Relaxed point defects in ZnGaNO (R3m)

Each is one defect in a periodic cell, named by the atoms that it adds and removes. Nearby atoms may have rearranged, and its site needn't be the most stable one. Unless it was free, the lattice is the bulk crystal's, which may come from another functional.

Ga in place of one N atom (Ga16N14O15Zn15, charge +1, atomic moments summing to 0.7 μB), loosely relaxed in r2SCAN+rVV10:
60
Lattice="-4.7735 -8.268 0 4.7735 -6.4307 -5.2284 3.1824 -7.3493 5.2284" pbc="T T T"
Zn 3.176 -9.137 -5.206
Ga 0.015 -12.967 -3.507
N 1.618 -11.931 -3.326
N -0.005 -9.194 -3.208
N 3.147 -9.185 -3.239
Ga 1.782 -15.639 -2.75
Ga 3.182 -12.843 -2.731
Ga 1.559 -10.149 -2.678
Ga 4.756 -10.082 -2.717
Ga 2.971 -7.399 -2.685
Ga -0.013 -14.577 -1.612
O 3.175 -18.351 -0.763
O 4.741 -15.632 -0.76
O 6.282 -12.858 -0.818
O 3.207 -12.823 -0.814
O 1.57 -10.151 -0.766
O 4.736 -10.1 -0.81
O 1.556 -4.553 -0.798
O -1.56 -10.156 -0.748
O 0.049 -7.354 -0.737
O 1.554 -15.603 -0.648
O -0.006 -13.042 -0.565
O 3.174 -7.359 -0.615
Zn 6.308 -11.021 -0.083
Zn 4.77 -13.788 -0.014
Zn 0.003 -11.11 -0.002
Zn -3.195 -10.993 -0.009
Zn 3.176 -11.015 0.023
Zn -1.557 -8.293 -0.022
Zn -0.017 -5.507 -0.006
Zn 3.201 -16.559 0.065
Zn 1.554 -8.35 0.073
Zn 4.766 -8.42 0.148
Zn 1.802 -13.705 0.156
Zn 2.971 -5.445 0.167
N 1.577 -19.29 1.917
N -1.477 -8.25 1.949
N 4.67 -13.765 1.954
N -3.178 -11.016 1.968
N 0.009 -11.039 1.976
N 3.191 -10.993 1.987
N 1.616 -8.277 2.021
N -0.007 -5.479 1.95
N 0.027 -16.549 2.063
N -1.618 -13.782 2.072
N 1.599 -13.76 2.054
Ga 0.006 -14.693 2.525
Ga 4.779 -11.932 2.512
Ga 1.544 -6.438 2.536
Ga 1.619 -17.498 2.574
Ga 3.141 -14.723 2.595
Ga -1.575 -11.939 2.563
Ga 1.612 -11.916 2.55
Ga 0.055 -9.217 2.559
Ga 3.197 -9.172 2.595
O 0.113 -14.675 4.406
O 1.635 -11.864 4.451
O 3.176 -9.095 4.522
Zn 0.08 -12.828 5.135
Zn -1.563 -15.508 5.195

Ga in place of one N atom (Ga16N14O15Zn15, charge -1, atomic moments summing to 0.8 μB), loosely relaxed in r2SCAN+rVV10:
60
Lattice="-4.7735 -8.268 0 4.7735 -6.4307 -5.2284 3.1824 -7.3493 5.2284" pbc="T T T"
Zn 1.595 -12.006 -5.187
Zn 3.24 -9.189 -5.173
Ga 0.045 -14.744 -3.537
N -1.63 -11.889 -3.218
N 1.617 -11.902 -3.219
N -0.009 -9.194 -3.179
N 3.153 -9.224 -3.208
Ga 3.204 -12.851 -2.702
Ga 4.786 -10.077 -2.682
Ga 1.859 -15.664 -2.568
Ga 1.585 -10.1 -2.64
Ga 2.978 -7.381 -2.623
Ga -0.002 -12.696 -2.533
O 6.245 -12.794 -0.912
O 3.202 -12.87 -0.796
O 4.793 -10.109 -0.769
O -0.063 -7.349 -0.753
O 1.585 -4.574 -0.775
O 3.203 -18.405 -0.735
O 1.715 -15.671 -0.657
O 4.819 -15.624 -0.703
O -1.616 -10.083 -0.747
O 1.573 -10.106 -0.728
O 3.101 -7.384 -0.692
O -0.002 -12.757 -0.638
Zn 0.012 -16.52 -0.066
Zn 1.612 -19.325 0.039
Zn 1.615 -13.775 -0.041
Zn 4.801 -13.772 0.045
Zn 3.194 -11.044 -0.045
Zn 1.499 -8.275 0.03
Zn -0.019 -5.492 -0.039
Zn 3.172 -5.508 -0.036
Zn 3.28 -16.599 0.096
Zn -3.203 -10.991 0.053
Zn -0.034 -10.931 0.101
Zn -1.681 -8.257 0.064
N 0.006 -16.526 1.916
N -1.598 -13.78 1.938
N 1.566 -13.759 1.92
N 3.178 -11.061 1.908
N -0.022 -5.464 1.915
N 4.618 -13.773 2.003
N -3.113 -11.073 2.022
N -1.398 -8.253 2.01
N 1.646 -8.255 1.985
N 0.021 -11.009 2.051
Ga 0.002 -14.686 2.427
Ga 3.22 -9.236 2.411
Ga 1.551 -6.392 2.428
Ga 1.603 -11.954 2.538
Ga 4.758 -11.946 2.54
Ga 1.559 -17.418 2.565
Ga 3.082 -14.705 2.562
Ga -1.543 -11.984 2.579
Ga 0.116 -9.186 2.62
O 0.063 -14.658 4.313
O 3.193 -9.346 4.295
O 1.567 -11.944 4.451
Zn 3.124 -7.396 4.736

Ga in place of one Zn atom (Ga16N15O15Zn14, charge +1), relaxed in r2SCAN+rVV10:
60
Lattice="-4.7735 -8.268 0 4.7735 -6.4307 -5.2284 3.1824 -7.3493 5.2284" pbc="T T T"
Zn 1.594 -11.92 -5.214
Zn 3.158 -9.205 -5.214
N -0.002 -14.699 -3.333
N 1.595 -11.947 -3.25
N 0 -9.187 -3.254
N 3.185 -9.191 -3.251
N -1.592 -11.947 -3.249
N 1.59 -6.429 -3.248
Ga 1.605 -15.624 -2.694
Ga 3.184 -12.861 -2.681
Ga 0.001 -12.846 -2.692
Ga 1.588 -10.108 -2.686
Ga 4.773 -10.107 -2.684
Ga 3.166 -7.361 -2.693
O 3.184 -18.376 -0.773
O 1.579 -15.609 -0.788
O 4.779 -15.615 -0.776
O 0.003 -12.879 -0.785
O 3.188 -12.86 -0.763
O -1.593 -10.104 -0.773
O 1.592 -10.107 -0.77
O 4.776 -10.117 -0.767
O -0.005 -7.347 -0.768
O 3.194 -7.345 -0.787
O 1.587 -4.586 -0.766
O 6.442 -12.908 -0.738
Zn 1.59 -19.264 0.015
Zn 3.176 -16.528 0.002
Zn 1.594 -13.781 0.02
Zn 4.75 -13.79 0.015
Zn -3.16 -11.038 0.013
Zn 0.005 -11.035 0.006
Zn 3.178 -11.023 0.023
Zn -1.562 -8.281 0.014
Zn 1.597 -8.27 0.002
Zn 4.776 -8.274 0.007
Zn 0.006 -5.514 0.021
Zn 3.182 -5.513 0.008
N 0 -16.539 1.981
N -1.592 -13.781 1.982
N 1.586 -13.783 1.996
N -3.186 -11.023 1.978
N -0.001 -11.027 1.977
N 3.181 -11.021 2
N -1.592 -8.264 1.977
N 1.592 -8.269 1.979
N 0.006 -5.516 1.997
Ga 1.594 -17.456 2.538
Ga -0.005 -14.704 2.519
Ga 3.181 -14.703 2.543
Ga -1.592 -11.942 2.538
Ga 1.587 -11.943 2.543
Ga 4.772 -11.944 2.545
Ga -0.001 -9.191 2.533
Ga 3.181 -9.184 2.52
Ga 1.594 -6.435 2.521
O -0.077 -14.743 4.488
O 1.593 -11.946 4.463
O 3.179 -9.099 4.49
Ga 3.183 -7.35 5.217

N in place of one O atom (Ga32N33O31Zn32, charge -1), loosely relaxed in r2SCAN+rVV10:
128
Lattice="-12.7294 0 0 -6.3647 -11.024 0 -6.3647 -3.6747 10.4568" pbc="T T T"
Zn -19.093 -11.025 0.015
Zn -15.913 -11.022 0.013
Zn -9.543 -11.023 0.013
Zn -17.5 -8.272 0.013
Zn -7.956 -8.273 0.013
Zn -15.895 -5.522 -0.001
Zn -6.364 -5.515 0.008
Zn -14.317 -2.756 0.013
Zn -11.141 -2.757 0.013
Zn -7.958 -2.755 0.008
Zn -4.771 -2.755 0.008
N -19.092 -11.025 1.985
N -15.915 -11.024 1.983
N -12.727 -11.023 1.977
N -9.539 -11.024 1.983
N -17.503 -8.273 1.983
N -14.327 -8.273 1.986
N -11.129 -8.274 1.985
N -7.951 -8.274 1.983
N -15.909 -5.513 1.978
N -12.727 -5.504 1.985
N -9.547 -5.513 1.976
N -6.363 -5.515 1.982
N -14.315 -2.753 1.982
N -11.139 -2.753 1.983
N -7.956 -2.755 1.982
N -4.77 -2.755 1.982
Ga -15.902 -9.183 2.534
Ga -12.728 -9.177 2.53
Ga -9.553 -9.183 2.534
Ga -6.362 -9.185 2.54
Ga -14.31 -6.436 2.531
Ga -11.145 -6.437 2.528
Ga -7.96 -6.435 2.534
Ga -4.766 -6.434 2.534
Ga -12.728 -3.685 2.534
Ga -9.551 -3.679 2.534
Ga -6.363 -3.675 2.535
Ga -3.175 -3.678 2.534
Ga -11.135 -0.921 2.539
Ga -7.954 -0.912 2.534
Ga -4.771 -0.912 2.534
Ga -1.591 -0.921 2.54
O -20.686 -11.943 4.45
O -17.502 -11.943 4.45
O -19.094 -9.186 4.45
O -14.321 -11.945 4.454
O -11.137 -11.945 4.454
O -15.914 -9.188 4.452
O -12.729 -9.191 4.458
O -9.544 -9.188 4.451
O -17.505 -6.43 4.454
O -14.325 -6.428 4.459
O -11.134 -6.428 4.456
O -7.953 -6.43 4.454
O -15.913 -3.673 4.454
O -12.729 -3.671 4.452
O -9.545 -3.673 4.454
O -6.365 -3.675 4.456
Zn -22.271 -12.859 5.243
Zn -19.093 -12.859 5.234
Zn -15.915 -12.859 5.243
Zn -12.729 -12.86 5.24
Zn -20.682 -10.107 5.233
Zn -17.504 -10.107 5.233
Zn -14.324 -10.104 5.238
Zn -11.134 -10.103 5.237
Zn -19.093 -7.355 5.243
Zn -15.912 -7.354 5.238
Zn -9.547 -7.354 5.236
Zn -12.729 -7.349 5.232
Zn -17.5 -4.595 5.241
Zn -14.316 -4.591 5.238
Zn -11.142 -4.591 5.237
Zn -7.957 -4.595 5.24
N -22.278 -12.863 7.209
N -19.093 -12.867 7.184
N -15.91 -12.865 7.209
N -12.729 -12.865 7.211
N -20.691 -10.105 7.184
N -17.495 -10.104 7.182
N -14.316 -10.109 7.207
N -11.141 -10.109 7.206
N -12.729 -7.351 7.208
N -19.095 -7.349 7.209
N -15.913 -7.347 7.207
N -9.545 -7.348 7.206
N -17.505 -4.593 7.211
N -14.324 -4.595 7.208
N -11.135 -4.595 7.206
N -7.954 -4.594 7.211
Ga -19.093 -11.024 7.828
Ga -15.923 -11.022 7.771
Ga -12.73 -11.025 7.772
Ga -9.536 -11.021 7.773
Ga -17.506 -8.283 7.771
Ga -14.325 -8.272 7.766
Ga -11.134 -8.271 7.766
Ga -7.954 -8.283 7.772
Ga -15.911 -5.514 7.771
Ga -12.729 -5.509 7.766
Ga -9.549 -5.515 7.771
Ga -6.365 -5.519 7.772
Ga -7.96 -2.755 7.772
Ga -4.769 -2.754 7.772
Ga -14.311 -2.748 7.771
Ga -11.148 -2.749 7.772
O -23.874 -13.784 9.689
O -20.703 -13.806 9.682
O -17.484 -13.808 9.683
O -14.313 -13.785 9.689
O -22.308 -11.026 9.683
N -19.093 -11.026 9.693
O -15.878 -11.027 9.681
O -12.729 -11.028 9.689
O -14.319 -8.267 9.686
O -11.14 -8.267 9.686
O -20.7 -8.24 9.683
O -17.489 -8.24 9.681
O -19.094 -5.505 9.689
O -15.915 -5.51 9.689
O -12.73 -5.514 9.686
O -9.544 -5.511 9.688
Zn -20.622 -11.908 10.443
Zn -17.564 -11.908 10.442
Zn -19.094 -9.261 10.441
Zn -19.094 -14.681 10.455
Zn -15.927 -9.197 10.453
